Relaxed point defects in Hf5Pd3 (P4/mmm)

Each is one defect in a periodic cell, named by the atoms that it adds and removes. Nearby atoms may have rearranged, and its site needn't be the most stable one. Unless it was free, the lattice is the bulk crystal's, which may come from another functional.

One interstitial He atom (HeHf40Pd24), relaxed in r2SCAN with the lattice free:
65
Lattice="-6.5248 -6.5157 0.0132 -6.5248 6.5157 0.0132 -6.4959 0 -14.4476" pbc="T T T"
Hf -13.024 -3.306 -14.4
Hf -16.306 0 -14.406
Hf -13.05 0 -14.409
Hf -13.024 3.306 -14.4
Pd -11.132 -4.578 -12.876
Pd -11.132 4.578 -12.876
Pd -14.615 -1.645 -12.763
Pd -11.414 -1.566 -12.826
He -6.003 0 -12.756
Pd -14.615 1.645 -12.763
Pd -11.414 1.566 -12.826
Pd -8.287 -1.625 -12.67
Pd -8.287 1.625 -12.67
Hf -13.026 -3.267 -10.967
Hf -16.299 0 -10.978
Hf -13.026 3.267 -10.967
Hf -9.776 -3.245 -10.931
Hf -13.036 0 -10.945
Hf -9.808 0 -10.917
Hf -6.562 0 -10.864
Hf -9.776 3.245 -10.931
Hf -11.403 -4.891 -8.912
Hf -14.668 -1.623 -8.928
Hf -11.425 -1.636 -8.901
Hf -8.151 -1.641 -8.919
Hf -14.668 1.623 -8.928
Hf -11.425 1.636 -8.901
Hf -8.151 1.641 -8.919
Hf -11.403 4.891 -8.912
Pd -9.763 -3.276 -7.19
Pd -6.523 -3.253 -7.196
Pd -16.278 0 -7.171
Pd -13.063 0 -7.189
Pd -9.772 0 -7.213
Pd -6.514 0 -7.227
Pd -9.763 3.276 -7.19
Pd -6.523 3.253 -7.196
Hf -11.4 -1.631 -5.507
Hf -8.142 -1.625 -5.48
Hf -4.872 -1.621 -5.508
Hf -11.4 1.631 -5.507
Hf -8.142 1.625 -5.48
Hf -4.872 1.621 -5.508
Hf -8.14 -4.887 -5.449
Hf -8.14 4.887 -5.449
Hf -9.787 -3.246 -3.467
Hf -6.484 -3.238 -3.474
Hf -12.989 0 -3.464
Hf -9.777 0 -3.465
Hf -6.505 0 -3.463
Hf -9.787 3.246 -3.467
Hf -6.484 3.238 -3.474
Hf -3.262 0 -3.445
Pd -8.071 -4.84 -1.851
Pd -8.071 4.84 -1.851
Pd -8.16 -1.599 -1.661
Pd -8.16 1.599 -1.661
Pd -11.382 -1.647 -1.551
Pd -4.964 -1.623 -1.57
Pd -11.382 1.647 -1.551
Pd -4.964 1.623 -1.57
Hf -9.707 -3.346 -0.069
Hf -0.135 0 -0.143
Hf -9.707 3.346 -0.069
Hf -3.235 0 -0.009
